Relaxed structures: Hg0.6875Mg0.3125S0.5Te0.5/MgSe0.375Te0.625 on Zn0.25Mg0.75Te(001)

Each layer is strained to the substrate's lattice, and an alloy is one quasirandom cell.

Bulk Hg0.6875Mg0.3125S0.5Te0.5, strained in its (001) plane (11 Hg, 5 Mg, 8 S and 8 Te atoms), relaxed in r2SCAN+rVV10:
32
Lattice="8.9958 0 0 0 8.9958 0 0 0 11.6472" pbc="T T T"
Hg 4.623 4.33 0.729
Hg 8.76 4.512 0.924
Hg 4.532 0.117 0.958
Hg 8.97 0.01 1.093
S 2.302 0.041 2.309
Te 2.27 4.458 2.302
S 6.642 4.488 2.383
S 6.699 8.989 2.385
Mg 6.54 6.745 3.46
Hg 6.76 2.242 3.749
Hg 2.37 6.893 3.742
Hg 2.251 2.106 3.824
S 4.646 6.795 5.04
Te 8.874 6.835 5.018
S 4.548 2.178 5.116
S 8.958 2.182 5.086
Mg 4.52 4.493 6.019
Mg 4.704 8.977 6.298
Mg 8.786 0.209 6.517
Hg 0.031 4.408 6.49
S 6.681 0.071 7.78
Te 2.3 8.993 7.781
Te 2.433 4.474 7.886
Te 6.608 4.452 7.869
Hg 6.747 6.925 9.237
Hg 6.613 2.102 9.431
Mg 2.274 6.775 9.409
Hg 2.435 2.176 9.546
S 4.568 2.159 11.022
Te 8.966 2.204 10.993
Te 4.539 6.794 10.995
Te 8.971 6.806 10.967

Bulk MgSe0.375Te0.625, strained in its (001) plane (MgSe0.375Te0.625), relaxed in r2SCAN+rVV10:
{"group": "Pm", "cell": {"a": 8.996, "b": 8.996, "c": 12.165, "beta": 90.0}, "sites": [["Mg", "1a", 0.2526, 0, 0.3134], ["Mg", "1a", 0.2652, 0, 0.8183], ["Mg", "1a", 0.7347, 0, 0.8226], ["Mg", "1a", 0.7478, 0, 0.3279], ["Mg", "1b", 0.252, 0.5, 0.8088], ["Mg", "1b", 0.2638, 0.5, 0.3022], ["Mg", "1b", 0.7351, 0.5, 0.3181], ["Mg", "1b", 0.7481, 0.5, 0.8132], ["Mg", "2c", 0.0023, 0.2348, 0.5521], ["Mg", "2c", 0.0153, 0.2475, 0.0768], ["Mg", "2c", 0.4849, 0.2349, 0.0671], ["Mg", "2c", 0.4975, 0.2497, 0.5423], ["Se", "1a", 0.0049, 0, 0.429], ["Se", "1a", 0.495, 0, 0.4319], ["Se", "1a", 0.496, 0, 0.9439], ["Se", "1b", 0.4935, 0.5, 0.4317], ["Se", "2c", 0.2551, 0.2449, 0.1957], ["Te", "1a", 0.0038, 0, 0.9413], ["Te", "1b", 0.0039, 0.5, 0.9444], ["Te", "1b", 0.0053, 0.5, 0.431], ["Te", "1b", 0.4963, 0.5, 0.9464], ["Te", "2c", 0.2547, 0.2455, 0.6814], ["Te", "2c", 0.7455, 0.2456, 0.6812], ["Te", "2c", 0.7456, 0.2452, 0.1914]]}

A superlattice of the two layers (18 Hg, 30 Mg, 14 S, 11 Se and 23 Te atoms), relaxed in r2SCAN:
96
Lattice="8.9958 0 0 0 8.9958 0 0 0 35.7709" pbc="T T T"
Hg 4.57 4.432 0.629
Hg 4.508 0.061 0.738
Hg 0.002 0.006 0.796
Hg 8.866 4.466 0.753
S 2.297 0.024 2.137
S 6.707 8.973 2.148
S 6.682 4.502 2.184
Te 2.278 4.474 2.255
Mg 6.553 6.755 3.312
Hg 6.747 2.226 3.592
Hg 2.264 2.062 3.695
Hg 2.341 6.939 3.685
S 4.66 6.807 4.938
S 4.563 2.182 5.029
S 8.948 2.172 4.977
Te 8.849 6.856 4.961
Mg 4.51 4.506 5.982
Mg 4.71 8.987 6.256
Hg 0.021 4.404 6.426
Mg 8.784 0.234 6.477
S 6.682 0.079 7.756
Te 6.604 4.452 7.844
Te 2.299 8.992 7.782
Te 2.414 4.478 7.871
Hg 6.732 6.928 9.241
Hg 6.614 2.104 9.448
Mg 2.251 6.773 9.446
Hg 2.433 2.177 9.576
Te 4.536 6.805 11.036
Te 8.941 6.816 11.018
S 4.575 2.153 11.075
Te 8.948 2.2 11.055
Hg 4.681 4.336 12.445
Hg 8.693 4.519 12.645
Hg 4.537 0.108 12.711
Hg 8.924 0.006 12.84
Te 2.262 4.481 13.94
S 2.283 0.038 14.069
S 6.634 4.506 14.196
S 6.678 8.991 14.222
Mg 6.521 6.754 15.377
Hg 2.246 2.178 15.501
Hg 2.352 6.847 15.491
Hg 6.72 2.249 15.648
S 0.022 2.229 16.947
S 4.55 6.765 16.914
Te 8.92 6.763 16.881
S 4.457 2.233 16.953
Mg 4.408 0.006 18.103
Mg 4.386 4.494 18.067
Mg 0.109 0.171 18.309
Mg 0.127 4.318 18.267
Se 2.315 0.04 19.68
Te 6.695 0.048 19.707
Se 2.314 4.457 19.667
Te 6.697 4.451 19.66
Mg 2.355 6.744 21
Mg 2.317 2.251 21.121
Mg 6.641 6.734 21.223
Mg 6.718 2.263 21.354
Se 0.064 2.251 22.57
Se 4.454 2.252 22.648
Te 0.059 6.742 22.627
Se 4.442 6.742 22.603
Mg 4.481 4.505 23.991
Mg 4.483 8.987 23.985
Mg 0.023 0.141 24.094
Mg 0.024 4.353 24.1
Te 2.292 0.038 25.703
Te 6.715 0.039 25.698
Te 2.292 4.454 25.705
Te 6.714 4.452 25.699
Mg 2.259 6.743 27.268
Mg 6.746 6.743 27.31
Mg 2.383 2.248 27.39
Mg 6.618 2.245 27.436
Te 0.039 2.249 28.928
Se 4.465 2.248 28.944
Te 0.037 6.736 28.945
Te 4.47 6.738 28.961
Mg 4.366 0.127 30.455
Mg 4.379 4.36 30.472
Mg 0.149 0.001 30.572
Mg 0.138 4.485 30.591
Te 6.719 0.042 31.974
Te 6.719 4.446 32.026
Se 2.295 0.037 32.056
Se 2.297 4.448 32.064
Mg 2.417 6.741 33.375
Mg 2.24 2.241 33.529
Mg 6.572 6.766 33.532
Mg 6.79 2.216 33.684
Se 4.49 2.214 34.888
Te 0.023 6.753 34.89
Se 0.037 2.225 34.989
Se 4.458 6.767 34.973
